Relaxed point defects in SiSn2Cu6S9 (C2)

Each is one defect in a periodic cell, named by the atoms that it adds and removes. Nearby atoms may have rearranged, and its site needn't be the most stable one. Unless it was free, the lattice is the bulk crystal's, which may come from another functional.

Sn in place of one S atom (Cu18S26Si3Sn7, charge -2), loosely relaxed in r2SCAN+rVV10:
54
Lattice="5.3133 2.6658 7.9677 2.6712 5.3316 -7.9815 -7.9844 7.9973 0.0138" pbc="T T T"
Sn -0.013 5.673 -5.262
Cu -2.721 13.134 -5.292
S -1.505 9.247 -4.125
Sn 1.443 7.701 -3.904
S -3.897 11.743 -3.894
Sn 2.805 5.488 -2.82
Cu -0.099 2.822 -2.611
Cu 5.431 7.85 -2.579
Sn 3.132 10.012 -2.463
Cu -2.534 10.466 -2.531
Cu 0.135 13.076 -2.547
Cu -0.578 8.448 -2.29
S -1.329 6.559 -1.315
S 1.246 4.073 -1.243
S 4.094 6.709 -1.162
S -3.981 9.328 -1.22
S -1.284 11.878 -1.203
S 0.912 9.361 -0.89
Si 0.018 5.46 -0.1
Cu 2.512 7.908 -0.068
Si 0.011 0.058 -0.008
Cu 2.577 2.634 -0.004
Cu -2.603 7.966 0.007
Cu 2.596 13.164 -0.008
Cu -2.491 13.378 -0.042
Si -0.15 10.766 0.203
S 3.998 4.103 1.033
S -1.159 4.019 1.066
S 3.809 9.371 1.112
S 1.154 6.614 1.25
S -4.066 6.655 1.227
S 6.787 6.758 1.23
S 1.341 1.136 1.255
S -1.394 9.397 1.426
S 1.154 11.964 1.358
Cu 0.484 2.998 2.207
Cu 2.732 5.47 2.357
Cu 2.496 10.534 2.53
Cu -0.091 7.944 2.642
Sn -2.656 5.391 2.655
Cu -0.058 13.364 2.663
Sn -3.117 10.672 2.775
S 2.026 3.714 3.602
S 3.932 6.638 3.889
S 1.39 9.154 3.929
S -1.496 12.163 4.011
S -1.133 6.541 4.132
S -3.995 8.937 4.171
Cu 2.701 7.898 5.275
Sn 0.03 10.626 5.26
S 4.108 3.923 6.717
S 1.371 6.707 6.654
S -1.457 9.284 6.807
Cu 2.64 5.288 7.873

Sn in place of one S atom (Cu18S26Si3Sn7, charge -3, atomic moments summing to 0.7 μB), loosely relaxed in r2SCAN+rVV10:
54
Lattice="5.3133 2.6658 7.9677 2.6712 5.3316 -7.9815 -7.9844 7.9973 0.0138" pbc="T T T"
Cu -2.755 13.111 -5.265
Sn -0.005 5.655 -5.244
S -1.533 9.259 -4.068
Sn 1.42 7.631 -3.912
S -3.926 11.715 -3.875
Sn 2.79 5.487 -2.834
Cu -0.138 2.817 -2.642
Cu 0.194 13.074 -2.571
Cu 5.497 7.735 -2.489
Sn 3.13 10.033 -2.524
Cu -2.531 10.496 -2.492
Cu -0.493 8.342 -2.32
S 1.19 4.096 -1.275
S -1.403 6.581 -1.247
S -3.999 9.329 -1.242
S -1.247 11.898 -1.219
S 4.044 6.722 -1.15
S 0.937 9.396 -0.941
Cu 2.578 2.696 -0.083
Si -0.015 5.477 -0.097
Cu 2.525 8.006 -0.069
Cu -2.457 13.425 -0.094
Si 0.045 0.059 0.007
Cu 2.595 13.152 0.005
Cu -2.673 8.012 0.057
Si -0.165 10.751 0.201
S 3.998 4.17 0.928
S -1.086 4.002 1.117
S 3.84 9.4 1.14
S 1.401 1.135 1.227
S 1.153 6.647 1.219
S 6.813 6.753 1.225
S -4.077 6.628 1.265
S -1.452 9.451 1.428
S 1.149 11.946 1.358
Cu 0.557 2.941 2.32
Cu 2.692 5.463 2.307
Cu -0.105 8.005 2.589
Cu 2.507 10.543 2.553
Sn -2.662 5.333 2.668
Cu -0.067 13.344 2.672
Sn -3.346 10.739 2.788
S 2.269 3.618 3.621
S 3.896 6.648 3.861
S 1.375 9.15 3.931
S -1.56 12.151 3.976
S -1.11 6.546 4.077
S -3.978 8.866 4.19
Sn -0.001 10.642 5.227
Cu 2.697 7.904 5.285
S 4.12 3.91 6.742
S 1.377 6.68 6.676
S -1.438 9.279 6.808
Cu 2.692 5.311 7.917

Sn in place of one Cu atom (Cu17S27Si3Sn7, charge +3), relaxed in r2SCAN+rVV10:
54
Lattice="5.3133 2.6658 7.9677 2.6712 5.3316 -7.9815 -7.9844 7.9973 0.0138" pbc="T T T"
Sn -0.015 10.567 -5.25
Sn -2.709 13.267 -5.342
S 1.293 6.857 -3.996
S -1.454 9.152 -3.994
S -3.946 11.746 -3.869
Sn -5.164 7.966 -2.702
Cu -0.073 2.711 -2.56
Cu -2.534 5.265 -2.62
Sn 2.689 5.427 -2.565
Cu 5.339 7.944 -2.613
Cu -0.069 8.054 -2.608
Cu -2.515 10.514 -2.577
Cu -0.03 13.28 -2.556
S -1.261 6.608 -1.265
S 1.162 4.045 -1.176
S 4.086 6.744 -1.174
S -3.936 9.397 -1.22
S 1.205 9.354 -1.195
S -1.28 11.914 -1.23
Cu 2.613 2.688 -0.064
Cu -2.568 8.015 -0.066
Cu 2.593 13.234 -0.065
Si -0.005 5.511 0.021
Cu 2.617 7.998 0.001
Si 0.024 10.783 -0.016
Cu -2.638 13.27 0.014
S -3.967 6.629 1.126
S 1.173 1.357 1.175
S -1.193 4.021 1.168
S 3.833 4.104 1.237
S 6.797 6.673 1.201
S -1.147 9.337 1.192
S 3.908 9.431 1.207
S 1.274 6.618 1.275
S 1.269 11.924 1.263
Sn -2.671 10.78 2.526
Cu 0.02 2.74 2.595
Cu 2.534 5.321 2.626
Cu 0.061 8.02 2.572
Sn 5.154 7.997 2.611
Cu 2.509 10.547 2.561
Cu 0.037 13.311 2.568
S 1.432 3.86 3.957
S 3.909 6.526 4.018
S -1.321 6.837 4
S 1.466 9.129 3.963
S -1.355 12.205 4.043
S -3.965 9.313 4.123
Sn 0.132 5.311 5.349
S 4.033 3.929 6.699
S 1.433 6.74 6.73
S -1.46 9.348 6.777
Si 5.233 2.698 7.89
Cu 2.688 5.297 7.922

Sn in place of one Cu atom (Cu17S27Si3Sn7, charge +1), relaxed in r2SCAN+rVV10:
54
Lattice="5.3133 2.6658 7.9677 2.6712 5.3316 -7.9815 -7.9844 7.9973 0.0138" pbc="T T T"
Sn -0.081 10.641 -5.258
Sn -3.047 13.422 -4.983
S 1.284 6.834 -3.989
S -1.418 9.166 -3.947
S -4.186 11.345 -3.678
Sn 2.725 5.282 -2.664
Sn -5.15 8.022 -2.672
Cu -0.069 2.714 -2.561
Cu -2.557 5.277 -2.619
Cu -0.06 8.028 -2.568
Cu -2.503 10.468 -2.483
Cu 0.067 13.293 -2.524
S 4.091 6.704 -1.311
S -1.235 11.918 -1.256
S 1.158 4.058 -1.161
S -1.286 6.609 -1.219
S 1.234 9.339 -1.209
S -3.876 9.293 -1.092
Cu 2.647 7.904 -0.067
Cu -5.275 10.701 -0.066
Cu -2.601 13.32 -0.058
Si -0.018 5.481 0.018
Si 0.048 10.766 -0.03
Cu 2.604 13.306 0.01
Cu -2.621 7.893 0.105
S 1.126 1.454 0.992
S 6.8 6.735 1.132
S -1.245 4.052 1.191
S 3.915 4.131 1.215
S 1.279 6.605 1.246
S -1.121 9.337 1.173
S 3.889 9.395 1.168
S 1.281 11.911 1.253
S -4.137 6.723 1.351
Cu 0.006 13.347 2.425
Cu -0.02 2.679 2.539
Sn -2.629 10.78 2.544
Cu 2.571 5.333 2.591
Cu 0.106 8.015 2.557
Sn 5.169 8.009 2.592
Cu 2.579 10.588 2.563
S 1.426 3.841 3.868
S 3.911 6.551 4.013
S -1.283 6.824 4
S 1.465 9.182 3.958
S -1.335 12.225 4.026
S -3.748 9.359 4.113
Cu 2.703 2.594 5.241
Sn 0.174 5.289 5.321
S 3.951 3.943 6.619
S 1.396 6.772 6.74
S -1.43 9.398 6.8
Si 5.235 2.81 7.824
Cu 2.671 5.31 7.907

Sn in place of one Cu atom (Cu17S27Si3Sn7, charge +2, atomic moments summing to 0.7 μB), loosely relaxed in r2SCAN+rVV10:
54
Lattice="5.3133 2.6658 7.9677 2.6712 5.3316 -7.9815 -7.9844 7.9973 0.0138" pbc="T T T"
Sn -0.037 10.595 -5.282
Sn -2.787 13.298 -5.28
S 1.287 6.84 -3.986
S -1.441 9.171 -3.974
S -4.055 11.619 -3.786
Cu 5.375 7.923 -2.679
Sn -5.152 7.985 -2.669
Cu -0.074 2.715 -2.564
Cu -2.55 5.268 -2.616
Sn 2.688 5.368 -2.584
Cu -0.065 8.053 -2.596
Cu -2.534 10.494 -2.538
Cu 0.037 13.297 -2.529
S -1.254 6.598 -1.259
S -1.267 11.923 -1.254
S 1.158 4.045 -1.158
S 4.081 6.741 -1.237
S 1.206 9.356 -1.197
S -3.918 9.356 -1.147
Cu 2.628 2.684 -0.043
Si -0.011 5.492 0.029
Cu -2.531 7.995 -0.005
Cu 2.619 7.982 -0.021
Si 0.022 10.789 -0.019
Cu -2.617 13.305 -0.024
Cu 2.582 13.26 -0.043
S 1.109 1.408 1.084
S -3.976 6.638 1.141
S -1.202 4.016 1.184
S 3.876 4.106 1.226
S 6.799 6.7 1.169
S -1.137 9.36 1.205
S 3.898 9.429 1.2
S 1.278 6.612 1.266
S 1.273 11.924 1.262
Cu 0.003 13.311 2.514
Cu 0.005 2.687 2.598
Cu 2.547 5.311 2.613
Cu 0.064 8.009 2.569
Sn 5.155 7.995 2.597
Cu 2.528 10.567 2.581
Sn -2.667 10.785 2.57
S 1.438 3.827 3.916
S 3.901 6.532 4.014
S -1.313 6.82 4.004
S 1.453 9.143 3.966
S -1.342 12.219 4.049
S -3.844 9.329 4.135
Sn 0.161 5.29 5.33
S 3.985 3.942 6.651
S 1.406 6.742 6.726
S -1.446 9.389 6.803
Si 5.217 2.765 7.861
Cu 2.68 5.305 7.912
